Relaxed structures: R-3m Ca2AsI(10-14) on P4mm PbTiO3(100)

2 cells of Ca2AsI(10-14) on 5 of PbTiO3(100), with [1-210] along [02-1]; the film is strained by +3.9% and −1.1% in the plane and −0.4% along its normal. The learned potential PET-MAD placed the film on the substrate, for up to three pairs of terminations. DFT then relaxed up to 6 Å on each side of the interface, with the rest of the substrate held and the rest of the film rigid, and the same atoms of each slab alone.

The interface (12 As, 24 Ca, 12 I, 75 O, 25 Pb and 25 Ti atoms), relaxed in r2SCAN+rVV10:
173
Lattice="-7.7907 4.1329 0 -3.8953 -8.2659 0 0 0 50.4" pbc="T T F"
O -5.845 -5.685 7.185
Pb -7.781 -4.306 7.197
Pb -3.886 -4.306 7.197
O -9.741 -1.552 7.185
O -5.845 -1.552 7.185
O -1.95 -1.552 7.185
Pb -7.781 -0.173 7.197
Pb -3.886 -0.173 7.197
O -5.845 2.581 7.185
Pb -7.781 3.959 7.197
Ti -5.839 -6.052 9.033
O -9.745 -3.694 9.046
O -5.849 -3.694 9.046
O -1.954 -3.694 9.046
Ti -9.735 -1.919 9.033
Ti -5.839 -1.919 9.033
Ti -1.944 -1.919 9.033
O -5.849 0.439 9.046
O -1.954 0.439 9.046
Ti -5.839 2.214 9.033
O -7.793 -5.687 9.065
O -3.898 -5.687 9.065
O -7.793 -1.554 9.065
O -3.898 -1.554 9.065
O -7.793 2.578 9.065
O -5.847 -5.707 11.037
O -9.742 -1.575 11.037
O -5.847 -1.575 11.037
O -1.951 -1.575 11.037
O -5.847 2.558 11.037
Pb -7.783 -4.147 11.061
Pb -3.887 -4.147 11.061
Pb -7.783 -0.014 11.061
Pb -3.887 -0.015 11.061
Pb -7.783 4.118 11.061
Ti -5.843 -6.035 12.971
O -7.791 -5.723 12.971
O -3.895 -5.723 12.971
O -9.738 -3.69 12.971
O -5.843 -3.69 12.971
O -1.948 -3.69 12.971
Ti -9.738 -1.902 12.971
Ti -5.843 -1.902 12.971
Ti -1.948 -1.902 12.971
O -7.791 -1.59 12.971
O -3.895 -1.59 12.971
O -5.843 0.443 12.971
O -1.948 0.443 12.971
Ti -5.843 2.231 12.971
O -7.791 2.542 12.971
Pb -3.895 -8.25 14.919
O -5.843 -5.723 14.919
Pb -7.791 -4.117 14.919
Pb -3.895 -4.117 14.919
O -9.738 -1.59 14.919
O -5.843 -1.59 14.919
O -1.948 -1.59 14.919
Pb -7.791 0.016 14.919
Pb -3.895 0.016 14.919
O -5.843 2.542 14.919
Ti -5.843 -6.035 16.866
O -7.791 -5.723 16.866
O -3.895 -5.723 16.866
O -9.738 -3.69 16.866
O -5.843 -3.69 16.866
O -1.948 -3.69 16.866
Ti -9.738 -1.902 16.866
Ti -5.843 -1.902 16.866
Ti -1.948 -1.902 16.866
O -7.791 -1.59 16.866
O -3.895 -1.59 16.866
O -5.843 0.443 16.866
O -1.948 0.443 16.866
Ti -5.843 2.231 16.866
O -7.791 2.542 16.866
Pb -3.895 -8.25 18.814
O -5.843 -5.723 18.814
Pb -7.791 -4.117 18.814
Pb -3.895 -4.117 18.814
O -9.738 -1.59 18.814
O -5.843 -1.59 18.814
O -1.948 -1.59 18.814
Pb -7.791 0.016 18.814
Pb -3.895 0.016 18.814
O -5.843 2.542 18.814
Ti -9.706 -1.786 20.64
Ti -5.891 -6.062 20.733
O -3.898 -1.666 20.715
O -1.906 0.429 20.67
O -7.771 -5.704 20.75
O -3.869 -5.671 20.84
O -1.969 -3.72 20.781
O -9.744 -3.573 20.79
Ti -5.792 -1.857 20.836
Ti -1.977 -1.921 20.786
O -7.856 -1.582 20.82
O -5.841 0.438 20.756
Ti -5.838 2.183 20.777
O -7.789 2.569 20.777
O -5.883 -3.702 20.867
Pb -3.834 -7.994 22.378
Pb -7.601 -3.888 22.642
O -5.753 -6.027 22.696
O -5.956 -1.651 22.665
O -2.075 -1.726 22.72
O -5.766 2.684 22.664
Pb -3.809 -4.008 22.784
Pb -7.818 -0.243 23.255
Pb -4.294 -0.067 23.419
O -9.941 -1.55 23.535
O -5.752 -4.09 24.331
O -7.701 3.048 24.385
Ti -5.995 -6.095 24.495
Ti -1.646 -1.465 24.505
Ti -5.817 2.634 24.515
O -7.792 -5.748 24.628
O -2.279 0.3 24.769
O -6.116 0.921 24.926
O -4.152 -1.788 25.065
O -7.38 -1.587 25.061
Ti -5.822 -2.542 25.306
Ti -10.249 -2.188 25.299
O -4.299 -6.207 25.432
O -9.603 -3.897 25.489
O -1.564 -2.946 25.495
Ca -7.46 0.088 26.633
Ca -3.096 -2.568 27.159
As -5.892 -3.214 27.628
As -9.839 -1.262 27.582
Ca -8.725 -4.019 27.725
Ca -4.865 -6.073 27.809
I -4.047 0.966 27.775
I -7.981 3.081 27.87
Ca -9.864 -1.366 30.527
Ca -5.995 -3.392 30.553
As -4.901 -6.122 30.72
As -8.798 -4.072 30.694
I -2.982 -2.102 30.697
I -6.887 0 30.748
Ca -3.851 1.44 30.919
Ca -7.73 3.51 30.966
Ca -5.003 -6.388 33.603
Ca -8.898 -4.322 33.603
I -5.864 -2.932 33.821
I -9.76 -0.866 33.821
As -3.915 1.198 33.822
As -7.81 3.264 33.822
Ca -2.827 -1.551 34.039
Ca -6.722 0.515 34.039
Ca -3.983 0.943 36.719
Ca -7.878 3.01 36.719
I -4.844 -5.933 36.936
I -8.739 -3.867 36.936
As -2.894 -1.803 36.937
As -6.79 0.264 36.937
Ca -5.702 -2.486 37.155
Ca -9.597 -0.419 37.155
Ca -2.963 -2.043 39.851
Ca -6.859 0.023 39.851
As -5.776 -2.718 40.038
As -9.672 -0.652 40.038
I -3.839 1.423 39.988
I -7.734 3.489 39.988
Ca -4.698 -5.464 40.242
Ca -8.593 -3.398 40.242
Ca -5.87 -2.987 42.914
Ca -9.766 -0.921 42.914
As -4.793 -5.724 43.149
As -8.688 -3.657 43.149
Ca -7.572 -6.295 43.164
Ca -11.468 -4.229 43.164
I -2.814 -1.507 43.203
I -6.709 0.559 43.203

The strained slab of R-3m Ca2AsI(10-14) alone (12 As, 24 Ca and 12 I atoms), relaxed in r2SCAN+rVV10:
48
Lattice="-7.7907 4.1329 0 -3.8953 -8.2659 0 0 0 28.8" pbc="T T F"
As -5.889 -3.16 6.631
Ca -3.11 -2.593 6.615
As -9.784 -1.094 6.628
Ca -7.004 -0.526 6.613
I -3.99 0.903 6.582
I -7.881 2.967 6.589
Ca -4.816 -5.894 6.864
Ca -8.714 -3.829 6.862
Ca -5.985 -3.43 9.536
Ca -9.877 -1.363 9.537
As -4.905 -6.169 9.737
As -8.8 -4.104 9.736
I -2.958 -2.03 9.789
I -6.851 0.033 9.788
Ca -3.82 1.418 9.921
Ca -7.717 3.484 9.919
Ca -4.979 -6.407 12.618
Ca -8.874 -4.341 12.618
I -5.84 -2.951 12.836
I -9.735 -0.885 12.836
As -3.89 1.179 12.837
As -7.786 3.245 12.837
Ca -2.802 -1.571 13.054
Ca -6.698 0.496 13.054
Ca -3.958 0.924 15.734
Ca -7.854 2.99 15.734
I -4.82 -5.952 15.951
I -8.715 -3.886 15.951
As -2.87 -1.822 15.952
As -6.765 0.244 15.952
Ca -5.677 -2.505 16.169
Ca -9.573 -0.438 16.169
Ca -2.939 -2.062 18.866
Ca -6.834 0.004 18.866
I -3.814 1.403 19.003
I -7.71 3.47 19.003
As -5.752 -2.737 19.053
As -9.647 -0.671 19.053
Ca -4.673 -5.484 19.257
Ca -8.569 -3.417 19.257
Ca -5.846 -3.007 21.929
Ca -9.741 -0.94 21.929
Ca -7.548 -6.315 22.179
As -4.769 -5.743 22.164
Ca -11.443 -4.248 22.179
As -8.664 -3.677 22.164
I -2.789 -1.526 22.218
I -6.685 0.54 22.218

The interface (12 As, 24 Ca, 12 I, 75 O, 25 Pb and 25 Ti atoms), relaxed in r2SCAN+rVV10:
173
Lattice="-7.7907 4.1329 0 -3.8953 -8.2659 0 0 0 50.4" pbc="T T F"
O -7.788 -5.756 7.144
O -3.892 -5.756 7.144
O -7.788 -1.623 7.144
O -3.892 -1.623 7.144
O -7.788 2.51 7.144
Ti -5.845 -6.03 7.333
O -9.738 -3.665 7.254
O -5.842 -3.665 7.254
O -1.947 -3.665 7.254
Ti -9.741 -1.897 7.333
Ti -5.845 -1.897 7.333
Ti -1.95 -1.897 7.333
O -5.842 0.468 7.254
O -1.947 0.468 7.254
Ti -5.845 2.236 7.333
Pb -3.896 -8.19 8.998
Pb -7.791 -4.057 8.998
Pb -3.896 -4.057 8.998
Pb -7.791 0.076 8.998
Pb -3.896 0.076 8.998
O -5.843 -5.753 9.143
O -9.738 -1.62 9.143
O -5.843 -1.62 9.143
O -1.948 -1.62 9.143
O -5.843 2.512 9.143
Ti -5.849 -6.039 11.128
O -7.79 -5.717 11.105
O -3.894 -5.717 11.105
O -9.74 -3.671 11.108
O -5.845 -3.671 11.108
O -1.949 -3.671 11.108
Ti -9.745 -1.906 11.128
Ti -5.849 -1.906 11.128
Ti -1.954 -1.906 11.128
O -7.79 -1.584 11.105
O -3.894 -1.584 11.105
O -5.844 0.461 11.108
O -1.949 0.462 11.108
Ti -5.849 2.227 11.128
O -7.79 2.549 11.105
Pb -3.895 -8.25 13.042
O -5.843 -5.723 13.042
Pb -7.791 -4.117 13.042
Pb -3.895 -4.117 13.042
O -9.738 -1.59 13.042
O -5.843 -1.59 13.042
O -1.948 -1.59 13.042
Pb -7.791 0.016 13.042
Pb -3.895 0.016 13.042
O -5.843 2.542 13.042
Ti -5.843 -6.035 14.989
O -7.791 -5.723 14.989
O -3.895 -5.723 14.989
O -9.738 -3.69 14.989
O -5.843 -3.69 14.989
O -1.948 -3.69 14.989
Ti -9.738 -1.902 14.989
Ti -5.843 -1.902 14.989
Ti -1.948 -1.902 14.989
O -7.791 -1.59 14.989
O -3.895 -1.59 14.989
O -5.843 0.443 14.989
O -1.948 0.443 14.989
Ti -5.843 2.231 14.989
O -7.791 2.542 14.989
Pb -3.895 -8.25 16.937
O -5.843 -5.723 16.937
Pb -7.791 -4.117 16.937
Pb -3.895 -4.117 16.937
O -9.738 -1.59 16.937
O -5.843 -1.59 16.937
O -1.948 -1.59 16.937
Pb -7.791 0.016 16.937
Pb -3.895 0.016 16.937
O -5.843 2.542 16.937
Ti -5.843 -6.035 18.885
O -7.791 -5.723 18.885
O -3.895 -5.723 18.885
O -9.738 -3.69 18.885
O -5.843 -3.69 18.885
O -1.948 -3.69 18.885
Ti -9.738 -1.902 18.885
Ti -5.843 -1.902 18.885
Ti -1.948 -1.902 18.885
O -7.791 -1.59 18.885
O -3.895 -1.59 18.885
O -5.843 0.443 18.885
O -1.948 0.443 18.885
Ti -5.843 2.231 18.885
O -7.791 2.542 18.885
O -5.808 -5.73 20.833
Pb -3.903 -4.16 20.808
Pb -7.847 -4.15 20.793
O -9.771 -1.594 20.828
O -5.834 -1.56 20.806
O -1.95 -1.581 20.809
Pb -7.764 0.021 20.788
Pb -3.889 0.026 20.792
O -5.849 2.551 20.826
Pb -7.787 4.127 20.785
O -5.827 -3.791 22.717
O -9.765 -3.702 22.746
Ti -5.841 -2.031 22.738
O -7.753 -1.575 22.696
O -3.92 -1.57 22.697
Ti -5.913 -5.96 22.835
O -7.812 -5.729 22.766
O -1.868 -3.752 22.786
Ti -1.961 -1.976 22.774
Ti -9.73 -1.913 22.797
O -1.952 0.501 22.772
O -7.798 2.576 22.776
O -5.856 0.549 22.941
Ti -5.818 2.366 22.938
O -3.877 -5.767 22.979
Pb -0.257 0.057 24.44
Pb -4.029 -0.232 24.544
Pb -7.695 -0.052 24.503
O -5.859 -1.651 24.602
O -2.01 -1.53 24.57
O -9.525 -1.616 24.693
O -5.962 -5.782 24.785
Pb -7.707 -3.935 24.807
O -5.882 2.754 24.842
Pb -3.715 -4.613 25.059
Ca -6.355 -6.575 26.86
Ca -6.303 3.217 27.083
As -3.652 -6.265 27.58
As -7.539 -4.104 27.693
I -1.615 -2.231 27.742
I -5.536 -0.008 27.81
Ca -8.677 -1.404 27.903
Ca -4.713 -3.378 28.027
Ca -3.623 -6.061 30.543
Ca -7.509 -3.982 30.623
I -6.614 2.949 30.747
As -4.68 -3.302 30.82
As -8.582 -1.246 30.781
I -2.717 0.869 30.797
Ca -1.836 -2.609 30.995
Ca -5.75 -0.531 31.02
Ca -4.585 -3.049 33.674
Ca -8.48 -0.983 33.674
I -3.724 -6.505 33.891
I -7.619 -4.439 33.891
As -1.778 -2.37 33.892
As -5.673 -0.303 33.892
Ca -2.866 0.38 34.11
Ca -6.761 2.446 34.11
Ca -1.71 -2.115 36.789
Ca -5.605 -0.049 36.789
I -4.744 -3.505 37.007
I -8.639 -1.438 37.007
As -2.798 0.631 37.008
As -6.694 2.697 37.008
Ca -3.886 -6.952 37.225
Ca -7.782 -4.886 37.225
Ca -2.729 0.871 39.921
Ca -6.624 2.938 39.921
As -3.812 -6.72 40.108
As -7.707 -4.653 40.108
I -1.854 -2.595 40.058
I -5.749 -0.528 40.058
Ca -4.89 -3.973 40.313
Ca -8.786 -1.907 40.313
Ca -3.718 -6.45 42.984
Ca -7.613 -4.384 42.984
As -4.795 -3.714 43.219
Ca -2.015 -3.142 43.234
As -8.691 -1.647 43.219
Ca -5.911 -1.076 43.234
I -2.879 0.336 43.274
I -6.774 2.402 43.274
